Relaxed surfaces of Ta2TiB4 (Immm)

Miller indices refer to the conventional cell with roughly a = 3.1 Å, b = 3.2 Å, c = 13.9 Å. A slab's termination, or an adsorbate's site, needn't be the most stable one. Unless it was free, the lattice is the bulk crystal's, which may come from another functional.

A (112) slab (20 B, 10 Ta and 5 Ti atoms), relaxed in r2SCAN:
35
Lattice="4.5063 0 0 -0.123 7.3185 0 0 0 24.4857" pbc="T T F"
B 0.151 1.12 7.52
Ta 2.38 1.734 7.691
B 3.502 5.406 7.791
Ti 1.182 6.284 8.045
B 3.444 7.098 8.074
Ta 0.123 3.475 8.278
B 2.368 4.183 8.28
B 2.506 0.344 9.577
Ta 0.248 1.061 9.832
B 1.311 4.75 9.821
Ti 3.559 5.587 10.129
Ta 2.498 2.796 10.358
B 1.313 6.413 10.353
B 0.243 3.513 10.602
B 0.254 6.972 11.748
Ta 2.62 0.371 11.963
B 3.685 4.067 11.979
Ti 1.434 4.898 12.243
Ta 0.371 2.106 12.523
B 3.689 5.728 12.507
B 2.615 2.824 12.738
B 2.625 6.282 13.884
B 1.555 3.383 14.132
Ta 0.371 6.999 14.128
Ti 3.816 4.209 14.357
Ta 2.743 1.416 14.653
B 1.557 5.045 14.665
B 0.485 2.133 14.908
B 0.5 5.612 16.205
Ta 2.746 6.32 16.207
B 3.93 2.698 16.412
Ti 1.686 3.512 16.44
B 3.873 4.389 16.694
Ta 0.611 0.744 16.795
B 2.84 1.357 16.966

A (114) slab (24 B, 12 Ta and 6 Ti atoms), relaxed in r2SCAN:
42
Lattice="4.5063 0 0 2.0071 8.2912 0 0 0 25.2916" pbc="T T F"
Ta 2.228 3.758 7.565
B 5.617 5.677 7.55
B 4.502 4.427 7.901
Ti 3.298 6.467 8.04
B 0.18 0.295 8.065
B 5.571 7.227 8.257
Ta 2.39 0.927 8.396
Ta 4.651 2.483 9.245
B 3.445 4.53 9.363
B 2.381 3.115 9.737
Ti 5.696 5.256 9.868
B 4.514 7.394 9.87
B 3.433 5.989 10.303
Ta 2.254 8.008 10.299
Ta 2.505 1.255 11.214
B 1.308 3.289 11.213
B 4.75 1.889 11.623
Ti 3.559 4.014 11.697
B 2.382 6.154 11.784
B 1.305 4.74 12.19
Ta 4.627 6.78 12.17
Ta 0.371 0.035 13.122
B 3.694 2.075 13.102
B 2.617 0.661 13.508
Ti 1.439 2.801 13.595
B 4.755 4.926 13.669
B 3.69 3.526 14.079
Ta 2.494 5.56 14.077
B 1.566 0.826 14.988
Ta 4.751 7.098 14.993
Ti 3.808 1.559 15.424
B 2.491 7.712 15.422
B 2.617 3.7 15.555
B 1.554 2.285 15.928
Ta 4.854 4.332 16.047
Ta 2.608 5.888 16.896
B 5.941 7.88 17.034
B 4.819 6.52 17.227
Ti 1.7 0.348 17.251
B 5.003 2.388 17.39
B 3.888 1.138 17.741
Ta 2.77 3.057 17.726

A (001) slab (8 B, 4 Ta and 2 Ti atoms), relaxed in r2SCAN:
14
Lattice="3.0982 0 0 0 3.2723 0 0 0 27.0061" pbc="T T F"
Ta 0 0 7.495
B 1.549 1.636 8.217
B 0 1.636 9.13
Ti 1.549 0 10.022
B 0 1.636 10.896
B 1.549 1.636 11.835
Ta 0 0 12.584
Ta 1.549 1.636 14.422
B 0 0 15.171
B 1.549 0 16.11
Ti 0 1.636 16.984
B 1.549 0 17.876
B 0 0 18.789
Ta 1.549 1.636 19.511

A (015) slab (20 B, 10 Ta and 5 Ti atoms), relaxed in r2SCAN:
35
Lattice="3.0982 0 0 1.5491 10.7435 0 0 0 24.1822" pbc="T T F"
B 3.098 5.765 7.55
B 1.549 9.916 7.629
Ta 3.099 3.373 7.725
Ti 1.549 7.482 7.909
Ta 1.549 0.872 8.005
B 1.549 5.105 8.013
B 3.098 9.273 8.058
B 3.098 8.177 9.532
B 3.098 1.657 9.618
Ta 3.098 5.825 9.838
Ti 1.549 9.986 9.998
Ta 1.549 3.385 10.113
B 1.549 1.034 10.344
B 1.549 7.561 10.25
B 3.098 10.666 11.69
B 3.098 4.125 11.778
Ta 3.098 8.309 11.906
Ti 3.098 1.715 12.091
Ta 1.549 5.864 12.277
B 1.549 10.048 12.404
B 1.549 3.508 12.493
B 1.549 2.396 13.839
B 3.098 6.612 13.932
Ta 1.549 0.045 14.07
Ti 3.098 4.187 14.184
Ta 1.549 8.349 14.344
B 3.098 1.773 14.565
B 1.549 5.996 14.65
B 1.549 4.9 16.124
Ta 1.549 2.558 16.177
B 3.098 9.069 16.169
Ti 3.098 6.691 16.273
Ta 3.098 0.057 16.457
B 3.098 4.258 16.554
B 1.549 8.408 16.632

A (1 0 11) slab (36 B, 18 Ta and 9 Ti atoms), relaxed in r2SCAN:
63
Lattice="3.2723 0 0 -1.6361 18.4084 0 0 0 25.5203" pbc="T T F"
Ta 0 4.326 7.587
B 1.636 5.965 7.663
B 1.636 7.666 7.909
Ti 0 9.503 8.093
B 1.636 11.229 8.299
B 1.636 13.137 8.631
Ta 0 1.48 8.695
Ta 0 14.771 8.693
B 1.636 3.144 8.815
B 1.636 4.893 9.104
Ti 0 6.658 9.222
B 1.636 8.416 9.438
B 1.636 10.195 9.727
Ta 0 11.962 9.727
Ta 1.636 16.99 9.743
B 1.636 0.324 9.96
B 1.636 2.066 10.233
Ti 0 3.815 10.49
B 1.636 5.584 10.68
Ta 1.636 14.136 10.937
B 1.636 7.376 10.957
Ta 0 9.093 11.022
B 0 15.835 11.012
B 0 17.612 11.349
Ti 0 0.963 11.618
B 1.636 2.723 11.87
Ta 1.636 11.241 12.09
B 1.636 4.515 12.16
Ta 0 6.236 12.23
B 0 12.965 12.205
B 0 14.775 12.511
Ti 1.636 16.508 12.76
B 0 18.24 13.009
B 1.636 1.642 13.315
Ta 1.636 8.371 13.29
Ta 0 3.366 13.43
B 0 10.092 13.36
B 0 11.884 13.651
Ti 1.636 13.644 13.903
B 0 15.403 14.171
Ta 1.636 5.514 14.499
B 0 17.181 14.508
Ta 0 0.471 14.583
B 0 7.231 14.564
B 0 9.023 14.84
Ti 1.636 10.792 15.03
B 0 12.541 15.288
B 0 14.282 15.56
Ta 1.636 2.645 15.793
B 0 4.412 15.794
Ta 1.636 16.026 15.777
B 0 6.191 16.082
Ti 1.636 7.949 16.299
B 0 9.714 16.416
B 0 11.463 16.705
Ta 1.636 13.127 16.826
Ta 0 18.244 16.827
B 0 1.47 16.889
B 0 3.377 17.222
Ti 1.636 5.104 17.427
B 0 6.941 17.611
B 0 8.642 17.857
Ta 1.636 10.281 17.933

A (129) slab (40 B, 20 Ta and 10 Ti atoms), relaxed in r2SCAN:
70
Lattice="7.0074 0 0 1.8174 9.5334 0 0 0 24.7829" pbc="T T F"
Ta 2.048 2.739 7.56
B 7.037 3.794 7.592
B 1.336 4.837 7.671
Ti 6.217 6.064 7.781
B 4.206 7.187 7.811
Ta 3.364 9.409 7.885
B 5.47 8.335 7.957
Ta 6.428 1.768 8.513
B 4.231 2.838 8.534
B 5.577 3.968 8.493
Ti 3.498 5.074 8.717
B 1.345 6.218 8.659
B 2.755 7.387 8.778
Ta 7.618 8.425 8.852
Ta 3.697 0.75 9.472
B 1.533 1.781 9.553
B 2.892 2.973 9.697
Ti 7.764 4.083 9.832
B 5.624 5.213 9.822
B 7.004 6.403 9.947
Ta 4.871 7.435 9.996
B 5.793 0.793 10.596
Ta 2.752 9.29 10.604
B 7.156 1.981 10.731
Ti 5.028 3.116 10.806
B 2.885 4.236 10.887
B 4.263 5.403 10.99
Ta 2.138 6.462 10.951
Ta 7.019 8.304 11.679
B 4.883 9.357 11.658
B 4.423 1.003 11.774
Ti 2.293 2.124 11.865
B 7.16 3.242 11.943
Ta 6.403 5.479 12.042
B 1.525 4.438 12.074
Ta 4.266 7.312 12.741
B 2.137 8.353 12.709
B 1.692 0.016 12.84
Ti 6.558 1.134 12.918
B 4.429 2.255 13.009
B 5.786 3.435 13.125
Ta 3.651 4.487 13.104
Ta 1.524 6.329 13.832
B 6.406 7.388 13.793
B 7.785 8.556 13.896
Ti 3.824 0.142 13.977
B 1.696 1.277 14.051
B 3.059 2.465 14.187
Ta 0.91 3.501 14.179
Ta 5.798 5.357 14.787
B 3.666 6.389 14.835
B 5.046 7.578 14.961
Ti 2.905 8.709 14.951
B 5.96 0.285 15.086
B 0.312 1.477 15.23
Ta 5.155 2.508 15.311
Ta 3.051 4.367 15.931
B 7.914 5.405 16.005
B 2.317 6.573 16.124
Ti 7.171 7.717 16.066
B 4.621 0.42 16.249
Ta 2.424 1.491 16.27
B 5.093 8.824 16.29
B 5.199 4.456 16.826
Ta 7.306 3.383 16.898
B 6.463 5.604 16.972
Ti 4.452 6.727 17.002
B 2.326 7.955 17.112
Ta 6.804 0.519 17.223
B 3.632 8.997 17.191

A (116) slab (28 B, 14 Ta and 7 Ti atoms), relaxed in r2SCAN:
49
Lattice="4.5063 0 0 -0.369 9.6981 0 0 0 26.5564" pbc="T T F"
Ta -0.05 8.157 7.655
B 3.724 0.347 7.924
B 2.221 8.773 8.016
Ti 1.398 1.021 8.535
B 3.684 1.76 8.897
B 0.297 3.133 8.97
Ta 2.392 6.681 9.093
Ta 2.511 3.701 9.406
B 1.188 8.605 9.518
B 0.12 7.198 9.666
Ti 3.434 9.225 10.137
B 2.627 1.627 10.517
Ta 0.266 5.02 10.555
B 1.549 0.169 10.694
Ta 0.368 2.131 11.055
B 3.557 7.028 11.073
B 2.509 5.562 11.174
Ti 1.317 7.654 11.695
B 0.499 0.04 12.177
Ta 2.622 3.47 12.252
B 3.56 8.267 12.316
B 1.43 5.476 12.637
Ta 2.747 0.574 12.667
B 0.369 4.01 12.765
Ti 3.687 6.087 13.278
B 2.499 8.164 13.792
Ta 0.49 1.903 13.889
B 1.438 6.699 13.919
B 3.815 3.908 14.241
Ta 0.246 8.704 14.305
B 2.739 2.437 14.38
Ti 1.551 4.521 14.861
B 0.36 6.612 15.383
Ta 2.869 0.346 15.501
B 3.817 5.146 15.483
B 1.688 2.308 15.863
B 0.61 0.849 16.039
Ta 2.603 7.155 16.001
Ti 3.941 2.949 16.419
B 2.748 4.976 16.89
B 1.68 3.569 17.038
Ta 0.357 8.474 17.15
Ta 0.477 5.494 17.463
B 2.571 9.042 17.587
B 4.06 0.717 17.66
Ti 1.839 1.455 18.021
B 0.647 3.402 18.54
B 4.02 2.13 18.632
Ta 2.918 4.017 18.902

A (127) slab (36 B, 18 Ta and 9 Ti atoms), relaxed in r2SCAN:
63
Lattice="7.0074 0 0 -0.9222 8.6105 0 0 0 24.7477" pbc="T T F"
Ta 0.001 2.035 7.551
B 2.131 1.044 7.748
B -0.068 8.497 7.731
Ti 1.955 7.351 7.841
B 2.771 5.087 7.919
B 4.063 6.141 7.872
Ta 4.791 4.012 8.001
Ta 4.284 1.226 8.605
B 6.407 0.168 8.666
B 4.081 7.62 8.689
B -0.026 4.171 8.826
B 1.325 5.356 8.806
Ti 6.237 6.47 8.863
Ta 2.153 3.128 9.03
Ta 1.523 0.369 9.866
B 2.737 7.955 9.95
B 1.362 6.746 9.964
B 4.263 3.306 10.122
B 5.64 4.494 10.091
Ti 3.508 5.646 10.106
Ta 6.408 2.285 10.253
Ta 4.877 8.128 10.943
B 5.634 5.901 11.119
B -0.006 7.078 11.093
Ti 0.761 4.773 11.179
B 1.526 2.474 11.288
B 2.889 3.654 11.257
Ta 3.667 1.433 11.45
Ta 2.132 7.279 12.135
B 2.894 5.053 12.306
B 4.267 6.25 12.286
B 0.162 2.809 12.441
Ti 5.032 3.931 12.374
B 5.796 1.612 12.461
Ta 0.924 0.583 12.613
Ta -0.611 6.428 13.298
B 0.167 4.207 13.49
B 1.531 5.387 13.46
B 4.43 1.96 13.629
Ti 2.295 3.088 13.568
B 3.062 0.784 13.655
Ta 4.264 8.344 13.805
Ta 3.655 5.576 14.495
Ti 6.556 2.216 14.641
B 5.8 4.555 14.626
B 4.424 3.368 14.657
B 1.694 1.116 14.784
B -0.603 8.517 14.798
Ta 1.533 7.492 14.882
Ta 0.903 4.734 15.718
Ti 3.827 1.391 15.885
B 1.731 2.505 15.942
B 3.082 3.691 15.922
B 5.982 0.241 16.059
Ta 5.78 6.635 16.143
B 3.657 7.694 16.082
Ta 5.272 3.85 16.747
B 0.285 2.774 16.829
Ti 1.101 0.51 16.906
B 6.001 1.72 16.876
B 0.925 6.818 16.999
B 2.201 7.975 17.017
Ta 3.056 5.826 17.197

A (109) slab (32 B, 16 Ta and 8 Ti atoms), relaxed in r2SCAN:
56
Lattice="3.2723 0 0 -1.6361 15.5846 0 0 0 25.0774" pbc="T T F"
B 0 2.296 7.536
Ta 1.636 0.657 7.57
B 0 4.013 7.675
Ti 1.636 5.84 7.734
B 0 7.573 7.822
Ta 1.636 11.113 7.936
B 0 9.479 8.003
Ta 0 13.41 8.801
B 1.636 15.152 8.883
B 0 1.319 9.044
Ti 1.636 3.088 9.043
B 0 4.855 9.155
Ta 1.636 8.402 9.197
B 0 6.647 9.321
Ta 0 10.645 10.231
B 1.636 12.344 10.159
B 1.636 14.143 10.354
Ti 1.636 0.344 10.5
B 0 2.111 10.578
B 0 3.921 10.733
Ta 1.636 5.64 10.689
Ta 0 7.857 11.61
B 1.636 9.573 11.588
B 1.636 11.39 11.751
Ti 0 13.147 11.824
B 1.636 14.908 11.945
B 0 1.144 12.116
Ta 1.636 2.871 12.079
Ta 0 5.079 12.998
B 1.636 6.806 12.962
B 1.636 8.626 13.132
Ti 0 10.388 13.254
B 1.636 12.144 13.326
Ta 1.636 0.093 13.467
B 1.636 13.961 13.489
B 1.636 4.029 14.344
Ta 0 2.31 14.388
B 1.636 5.839 14.499
Ti 0 7.606 14.577
B 1.636 9.391 14.723
Ta 0 12.89 14.846
B 1.636 11.191 14.919
B 1.636 1.303 15.757
B 1.636 3.095 15.922
Ta 1.636 15.133 15.88
Ti 0 4.862 16.034
B 1.636 6.631 16.033
B 1.636 8.383 16.195
Ta 0 10.125 16.276
Ta 1.636 12.422 17.141
B 0 14.055 17.074
B 1.636 0.377 17.255
Ti 0 2.11 17.343
B 1.636 3.937 17.403
B 1.636 5.654 17.542
Ta 0 7.293 17.507

A (017) slab (24 B, 12 Ta and 6 Ti atoms), relaxed in r2SCAN:
42
Lattice="3.0982 0 0 1.5491 13.404 0 0 0 24.8093" pbc="T T F"
B 1.549 10.774 7.56
Ta 3.098 12.451 7.73
B 3.098 6.667 8.07
B 3.098 10.227 8.105
Ti 1.549 8.432 8.213
B 1.549 6.084 8.537
Ta 3.098 4.341 8.714
B 3.098 0.113 9.178
Ta 1.549 1.936 9.344
B 3.098 9.347 9.723
Ti 1.549 11.207 9.892
B 3.098 13.025 9.96
Ta 3.098 7.071 10.352
B 1.549 8.848 10.518
B 3.098 2.919 10.83
Ta 1.549 4.704 11.049
Ti 3.098 0.58 11.549
B 3.098 12.139 11.467
B 1.549 2.416 11.642
Ta 3.098 9.852 12.039
B 1.549 11.644 12.261
B 3.098 5.708 12.548
Ta 1.549 7.5 12.77
B 1.549 1.531 13.167
Ti 3.098 3.367 13.26
B 1.549 5.213 13.343
Ta 3.098 12.647 13.76
B 3.098 1.028 13.979
B 3.098 8.504 14.291
Ta 1.549 10.28 14.457
B 1.549 4.327 14.85
Ti 3.098 6.145 14.917
B 1.549 8.005 15.087
Ta 1.549 2.011 15.466
B 3.098 3.835 15.631
Ta 1.549 13.01 16.095
B 3.098 11.268 16.273
Ti 3.098 8.92 16.596
B 1.549 7.124 16.704
B 1.549 10.685 16.739
Ta 1.549 4.901 17.079
B 3.098 6.578 17.249

A (1 1 10) slab (36 B, 18 Ta and 9 Ti atoms), relaxed in r2SCAN:
63
Lattice="4.5063 0 0 -0.6151 13.2302 0 0 0 27.5617" pbc="T T F"
Ta -0.08 5.802 7.688
B 2.207 6.329 8.203
B 3.349 7.594 8.374
Ta 2.369 4.072 8.76
Ti 1.03 8.128 9.119
B 0.111 4.422 9.427
B 1.184 5.83 9.601
B 3.304 8.774 9.625
Ta 0.26 2.143 9.916
B -0.074 10.084 10.02
Ti 3.422 6.305 10.337
B 2.508 2.572 10.589
Ta 2.141 10.552 10.573
B 3.564 3.956 10.758
Ta 2.654 0.297 10.999
B 1.172 6.813 11.026
B 2.259 8.265 11.18
Ti 1.313 4.424 11.508
B 0.39 0.688 11.694
Ta -0.004 8.638 11.817
B 1.433 2.107 11.916
Ta -0.102 11.581 11.997
B 3.563 4.891 12.253
B 0.129 6.344 12.444
Ti 3.686 2.546 12.684
B 2.148 11.962 12.733
B 3.805 0.196 12.998
Ta 2.377 6.744 13.037
Ta 2.251 9.663 13.283
B 1.445 2.983 13.458
B 2.501 4.439 13.661
Ti 1.557 0.636 13.781
B -0.002 10.064 13.901
B 1.055 11.52 14.104
Ta 0.248 4.839 14.279
Ta 0.122 7.759 14.525
B 3.816 1.076 14.564
B 0.351 2.541 14.829
Ti 3.32 11.957 14.878
B 2.37 8.159 15.118
B 3.442 9.612 15.309
Ta 2.601 2.921 15.565
B 1.066 12.396 15.646
Ta 2.503 5.864 15.745
B 2.724 0.585 15.867
Ti 1.187 10.079 16.053
B 0.24 6.238 16.382
B 1.327 7.69 16.535
Ta 0.46 0.976 16.563
B 3.441 10.547 16.803
Ta 0.359 3.951 16.989
B -0.008 11.931 16.973
Ti 3.584 8.198 17.225
B 2.573 4.419 17.542
Ta 2.239 12.36 17.645
B 3.701 5.728 17.937
B 1.315 8.672 17.961
B 2.388 10.081 18.135
Ti 1.469 6.375 18.443
Ta 0.13 10.431 18.802
B 3.656 6.908 19.188
B 0.292 8.174 19.359
Ta 2.58 8.701 19.873

A (107) slab (28 B, 14 Ta and 7 Ti atoms), relaxed in r2SCAN:
49
Lattice="3.2723 0 0 -1.6361 12.8875 0 0 0 25.6413" pbc="T T F"
Ta 0 1.32 7.477
B 0 12.603 7.736
Ti 1.635 8.958 7.841
B 0 10.691 7.761
B -0.001 5.434 8.022
B 0 7.15 7.977
Ta 1.636 3.739 8.099
Ta 1.636 11.651 9.041
Ti 1.636 6.369 9.425
B 0 8.127 9.368
B 0 9.927 9.35
B 0 2.785 9.547
B 0 4.585 9.577
Ta 1.636 1.105 9.812
Ta 1.636 9.068 10.813
B 0 5.519 11.034
B 0 7.355 11.02
Ti 1.636 3.763 11.137
B 0 1.997 11.244
B 0 0.177 11.277
Ta 0 11.361 11.497
Ta 1.636 6.45 12.472
B 0 2.927 12.711
B 0 4.745 12.684
Ti 1.636 1.156 12.821
B 1.636 12.273 12.931
B 1.636 10.455 12.957
Ta 0 8.75 13.169
Ta 1.636 3.839 14.144
B 0 0.315 14.397
B 0 2.136 14.364
Ti 0 11.437 14.504
B 1.636 7.845 14.622
B 1.636 9.681 14.607
Ta 0 6.132 14.828
Ta 1.636 1.207 15.829
B 1.636 10.615 16.064
B 1.636 12.415 16.095
Ti 0 8.831 16.216
B 1.636 5.273 16.291
B 1.636 7.073 16.273
Ta 0 3.549 16.6
Ta 0 11.461 17.543
B 1.637 9.766 17.619
B 1.636 8.05 17.665
Ti 0.001 6.242 17.8
B 1.636 2.597 17.905
B 1.636 4.509 17.881
Ta 0 0.993 18.164

A (011) slab (16 B, 8 Ta and 4 Ti atoms), relaxed in r2SCAN with the first 11 atoms held:
28
Lattice="3.0982 0 0 1.5491 7.1537 0 0 0 27.0535" pbc="T T F"
B 3.098 0.277 11.25
B 3.098 6.505 11.468
Ta 3.098 4 12.056
Ti 1.549 1.497 12.644
Ta 1.549 6.148 13.232
B 1.549 3.642 13.821
B 3.098 2.717 14.038
B 3.098 1.025 14.436
B 1.549 0.1 14.653
Ta 3.098 4.748 15.242
Ti 1.549 2.245 15.83
B 3.098 1.182 7.714
B 1.549 2.019 7.683
B 1.549 6.678 8.077
B 3.098 5.868 8.411
Ta 3.098 3.211 8.776
Ti 1.549 0.74 9.547
Ta 1.549 5.388 10.01
B 1.549 2.911 10.61
B 3.098 1.985 10.828
Ta 1.549 6.892 16.418
B 1.549 4.401 17.024
B 3.098 3.48 17.237
B 3.098 1.774 17.624
B 1.549 0.855 17.834
Ta 3.098 5.529 18.417
Ti 1.549 2.959 18.911
Ta 3.098 0.491 19.53

A (110) slab (40 B, 20 Ta and 10 Ti atoms), relaxed in r2SCAN:
70
Lattice="4.5063 0 0 0 13.9282 0 0 0 26.149" pbc="T T F"
B 1.111 6.131 7.614
Ti 3.272 6.964 7.633
B 1.111 7.797 7.614
B 4.483 5.087 8.443
B 4.483 8.842 8.443
B 2.261 1.96 8.593
Ta 4.497 2.592 8.578
Ta 2.243 4.412 8.649
Ta 2.243 9.516 8.649
Ta 4.497 11.336 8.578
B 2.261 11.969 8.593
B 1.186 0.883 9.526
B 1.186 13.045 9.526
Ti 3.443 0 9.662
B 3.429 6.094 9.746
B 3.429 7.835 9.746
Ti 1.168 6.964 9.805
B 0.13 1.821 10.777
Ta 2.372 2.582 10.817
Ta 0.117 4.402 10.828
Ta 0.117 9.526 10.828
Ta 2.372 11.346 10.817
B 0.13 12.107 10.777
B 2.366 5.145 10.862
B 2.366 8.783 10.862
Ti 1.314 0 11.879
B 3.566 0.871 11.891
B 3.566 13.057 11.891
B 1.299 6.093 11.998
Ti 3.538 6.964 12.015
B 1.299 7.835 11.998
B 2.505 1.816 13.05
Ta 0.243 2.573 13.056
Ta 2.502 4.391 13.093
B 0.24 5.148 13.099
B 0.24 8.78 13.099
Ta 2.502 9.537 13.093
Ta 0.243 11.355 13.056
B 2.505 12.112 13.05
Ti 3.713 0 14.134
B 1.447 0.871 14.151
B 1.447 13.057 14.151
B 3.686 6.093 14.258
Ti 1.432 6.964 14.27
B 3.686 7.835 14.258
B 0.379 1.819 15.287
Ta 2.628 2.562 15.321
Ta 0.374 4.382 15.332
Ta 0.374 9.546 15.332
Ta 2.628 11.366 15.321
B 0.379 12.109 15.287
B 2.615 5.143 15.372
B 2.615 8.785 15.372
Ti 1.577 0 16.344
B 3.823 0.871 16.403
B 3.823 13.058 16.403
Ti 3.808 6.964 16.487
B 1.559 6.081 16.623
B 1.559 7.847 16.623
Ta 0.502 2.552 17.5
Ta 0.502 11.376 17.5
Ta 2.754 4.372 17.571
B 0.484 5.004 17.556
B 0.484 8.924 17.556
Ta 2.754 9.556 17.571
B 2.769 1.878 17.706
B 2.769 12.051 17.706
Ti 3.979 0 18.516
B 1.634 0.833 18.535
B 1.634 13.095 18.535

A (101) slab (32 B, 16 Ta and 8 Ti atoms), relaxed in r2SCAN with the first 20 atoms held:
56
Lattice="6.5445 0 0 -1.6361 7.1343 0 0 0 26.9973" pbc="T T F"
Ta 1.636 3.279 11.823
Ta 4.908 3.279 11.823
B 0 4.941 12.193
B 3.272 4.941 12.193
B 0 6.637 12.57
B 3.272 6.637 12.57
Ta 0 1.164 12.94
Ta 3.272 1.164 12.94
B 0 3.677 13.499
B 3.272 3.677 13.499
Ti 1.636 5.452 13.894
Ti 4.908 5.452 13.894
B 1.636 0.094 14.289
B 4.908 0.094 14.289
Ta 1.636 2.606 14.848
Ta 4.908 2.606 14.848
B 0 4.268 15.217
B 3.272 4.268 15.217
B 0 5.964 15.595
B 3.272 5.964 15.595
B 0 5.179 7.594
Ti -1.541 6.88 7.968
Ti 1.542 6.869 7.965
B 4.901 1.374 8.319
B 1.64 1.391 8.36
Ta 1.557 3.953 8.747
Ta 4.985 3.954 8.741
B 3.271 5.569 9.101
B -0.002 5.64 9.247
B 4.908 0.142 9.551
B 1.636 0.188 9.634
Ta -0.012 1.86 9.892
Ta 3.281 1.861 9.876
B 3.273 4.326 10.413
B 0 4.328 10.463
Ti 1.647 6.117 10.875
Ti 4.897 6.113 10.878
B 1.638 0.778 11.295
B 4.907 0.761 11.27
Ta -0.001 0.483 15.976
Ta 3.273 0.492 15.964
B 0 3.021 16.478
B 3.273 2.991 16.557
Ti 1.636 4.769 16.967
Ti 4.908 4.753 16.95
B 0.002 6.578 17.294
B 3.27 6.564 17.302
Ta 1.577 1.917 17.89
Ta 4.966 1.914 17.894
B -0.004 3.635 18.151
B 3.269 3.564 18.339
B -0.004 5.317 18.527
B 3.28 5.327 18.569
Ta 4.91 6.819 18.925
Ta 1.635 6.94 18.941
B 3.269 2.079 19.29

A (110) slab (20 B, 10 Ta and 5 Ti atoms), relaxed in r2SCAN with the first 14 atoms held:
35
Lattice="4.5063 0 0 -2.2532 6.9641 0 0 0 25.0241" pbc="T T F"
Ti 1.311 0 10.825
B 3.564 0.869 10.825
B 1.311 6.095 10.825
B 2.499 1.819 11.95
Ta 0.246 2.571 11.95
Ta 2.499 4.393 11.95
B 0.246 5.145 11.95
Ti 3.687 0 13.074
B 1.434 0.869 13.074
B -0.819 6.095 13.074
B 0.369 1.819 14.199
Ta 2.622 2.571 14.199
Ta 0.369 4.393 14.199
B 2.622 5.145 14.199
B 2.247 1.961 7.489
Ta -0.02 2.602 7.505
Ta 2.233 4.362 7.505
B -0.006 5.003 7.489
B 1.176 0.879 8.444
B -1.078 6.085 8.444
Ti 3.436 0 8.584
B 0.126 1.815 9.692
Ta 2.373 2.58 9.722
Ta 0.12 4.384 9.722
B 2.379 5.149 9.692
Ti 1.563 0 15.256
B 3.805 0.876 15.312
B 1.552 6.088 15.312
Ta 0.49 2.552 16.418
Ta 2.744 4.412 16.418
B 2.754 1.883 16.595
B 0.501 5.081 16.595
Ti 3.959 0 17.421
B 1.623 0.832 17.434
B -0.63 6.132 17.434
